Relaxed surfaces of Ba2CdBiO6 (Fm-3m)

Miller indices refer to the conventional cell with roughly a = 8.5 Å. A slab's termination, or an adsorbate's site, needn't be the most stable one. Unless it was free, the lattice is the bulk crystal's, which may come from another functional.

A (111) slab (12 Ba, 6 Bi, 6 Cd and 36 O atoms), relaxed in r2SCAN with the first 22 atoms held:
60
Lattice="6.0196 0 0 0 10.4263 0 0 0 30.545" pbc="T T F"
Bi 0 3.475 12.815
Bi 3.01 8.689 12.815
Ba 3.01 1.738 14.044
O 0 1.779 14.015
O 1.469 4.324 14.015
O 4.55 4.324 14.015
Ba 0 6.951 14.044
O 3.01 6.992 14.015
O 1.54 9.537 14.015
O 4.479 9.537 14.015
Cd 0 0 15.272
Cd 3.01 5.213 15.272
O 1.54 0.889 16.53
O 4.479 0.889 16.53
O 3.01 3.434 16.53
Ba 0 3.475 16.501
O 1.469 6.103 16.53
O 4.55 6.103 16.53
O 0 8.648 16.53
Ba 3.01 8.689 16.501
Bi 3.01 1.738 17.73
Bi 0 6.951 17.73
Bi 0 0.005 7.821
O 3.01 5.931 8.492
O 1.453 0.931 8.92
O 4.567 0.931 8.92
O 0 8.713 8.949
O 1.859 5.532 9.184
O 4.16 5.532 9.184
Ba 0 3.38 9.402
Ba 3.01 8.791 9.416
Cd 3.01 1.694 10.301
Cd 0 6.946 10.278
O 1.455 2.674 11.493
O 4.565 2.674 11.493
O 0 5.153 11.51
O 1.574 7.879 11.51
O 4.446 7.879 11.51
O 3.01 10.358 11.566
Ba 0 10.397 11.724
Ba 3.01 5.23 11.811
Ba 3.01 5.196 18.734
Ba 0 0.029 18.821
O 3.01 0.068 18.979
O 1.574 2.547 19.035
O 4.446 2.547 19.035
O 0 5.273 19.035
O 1.455 7.752 19.052
O 4.565 7.752 19.052
Cd 3.01 8.732 20.244
Cd 0 3.481 20.267
Ba 3.01 1.635 21.129
Ba 0 7.046 21.143
O 1.859 4.894 21.36
O 4.16 4.894 21.36
O 0 1.714 21.596
O 1.453 9.495 21.625
O 4.567 9.495 21.625
O 3.01 4.495 22.053
Bi 0 10.422 22.724

A (111) slab (6 Ba, 3 Bi, 3 Cd and 18 O atoms), relaxed in r2SCAN with the first 10 atoms held:
30
Lattice="6.0196 0 0 -3.0098 5.2131 0 0 0 29.3162" pbc="T T F"
Cd 3.01 1.738 12.815
Ba 0 0 14.044
O -1.469 2.627 14.073
O 1.469 2.627 14.073
O 0 5.172 14.073
Bi 0 3.475 15.272
Ba 3.01 1.738 16.501
O 0 1.779 16.472
O -1.469 4.324 16.472
O 1.469 4.324 16.472
Cd 0 3.475 8.03
O 0 1.699 9.06
O -1.538 4.364 9.06
O 1.538 4.364 9.06
Ba 3.01 1.738 9.403
Bi 0 0 10.247
O 1.476 0.852 11.451
O 4.543 0.852 11.451
O 3.01 3.508 11.451
Ba 0 3.475 11.67
Cd 0 0 17.708
O 1.528 0.882 18.974
O 4.492 0.882 18.974
O 3.01 3.449 18.974
Ba 0 3.475 19.056
Bi 3.01 1.738 20.232
Ba 0 0 21.316
O -1.484 2.619 21.275
O 1.484 2.619 21.275
O 0 5.189 21.275

A (110) slab (8 Ba, 4 Bi, 4 Cd and 24 O atoms), relaxed in r2SCAN with the first 16 atoms held:
40
Lattice="6.0196 0 0 0 8.513 0 0 0 27.9103" pbc="T T F"
Bi 0 0 12.45
O 0 2.078 12.45
Ba 3.01 2.128 12.45
Cd 0 4.257 12.45
O 0 6.435 12.45
Ba 3.01 6.385 12.45
O 1.469 0 13.92
O 4.55 0 13.92
O 1.54 4.257 13.991
O 4.479 4.257 13.991
Cd 3.01 0 15.46
Ba 0 2.128 15.46
O 3.01 2.179 15.46
Bi 3.01 4.257 15.46
O 3.01 6.335 15.46
Ba 0 6.385 15.46
O 0.661 0 7.83
O 5.358 0 7.83
Cd 3.01 0 9.345
O 3.01 2.08 9.295
Bi 3.01 4.257 9.251
O 3.01 6.433 9.295
Ba 0 2.06 9.695
Ba 0 6.453 9.695
O 1.473 4.257 10.614
O 4.547 4.257 10.614
O 1.433 0 10.912
O 4.587 0 10.912
O 1.577 4.257 16.998
O 4.443 4.257 16.998
O 1.537 0 17.296
O 4.483 0 17.296
Ba 3.01 2.197 18.215
Ba 3.01 6.316 18.215
O 0 2.177 18.615
Cd 0 4.257 18.565
O 0 6.336 18.615
Bi 0 0 18.659
O 2.348 4.257 20.08
O 3.671 4.257 20.08

A (331) slab (12 Ba, 6 Bi, 6 Cd and 36 O atoms), relaxed in r2SCAN with the first 25 atoms held:
60
Lattice="6.0196 0 0 3.0098 13.1194 0 0 0 27.0645" pbc="T T F"
O 3.01 2.811 11.306
Ba 6.02 2.762 11.318
O 4.55 9.33 11.352
O 7.489 9.33 11.352
Cd 3.01 0.69 11.806
O 1.54 5.171 12.26
O 4.479 5.171 12.26
Ba 3.01 11.738 12.294
O 6.02 11.69 12.306
Bi 6.02 9.667 12.783
O 1.469 1.044 13.305
O 4.55 1.044 13.305
Ba 3.01 7.595 13.271
O 6.02 7.644 13.259
Cd 6.02 5.524 13.759
Ba 3.01 3.452 14.247
O 4.55 10.004 14.213
O 7.489 10.004 14.213
O 6.02 3.404 14.259
Bi 6.02 1.381 14.736
Ba 6.02 12.429 15.224
O 3.01 12.478 15.212
O 1.54 5.877 15.258
O 4.479 5.877 15.258
Cd 3.01 10.357 15.712
O 6.02 1.955 7.674
Cd 6.02 4.001 8.006
O 5.355 8.585 8.391
O 6.685 8.585 8.391
Bi 3.01 13.039 8.612
Ba 3.01 2.192 8.65
O 3.01 10.964 9.305
O 1.526 4.353 9.402
O 4.494 4.353 9.402
Ba 6.02 11.01 9.653
Cd 3.01 8.924 9.814
O 1.524 0.378 9.935
O 4.496 0.378 9.935
O 3.01 6.902 10.406
Ba 6.02 6.84 10.567
Bi 3.01 4.871 10.817
Ba 6.02 8.17 16.082
O 1.471 1.516 16.245
O 4.549 1.516 16.245
O 3.01 8.287 16.219
Bi 3.01 6.202 16.719
O 3.01 4.142 17.092
Ba 6.02 4.512 17.262
O 4.449 10.705 17.564
O 7.59 10.705 17.564
Cd 3.01 2.121 17.68
Ba 6.02 0.057 17.923
O 4.527 6.723 18.017
O 7.512 6.723 18.017
O 3.01 0.05 18.597
Bi 6.02 11.146 18.749
Ba 3.01 8.635 18.963
O 0.664 2.464 19.086
O 5.356 2.464 19.086
O 6.02 9.821 20.197
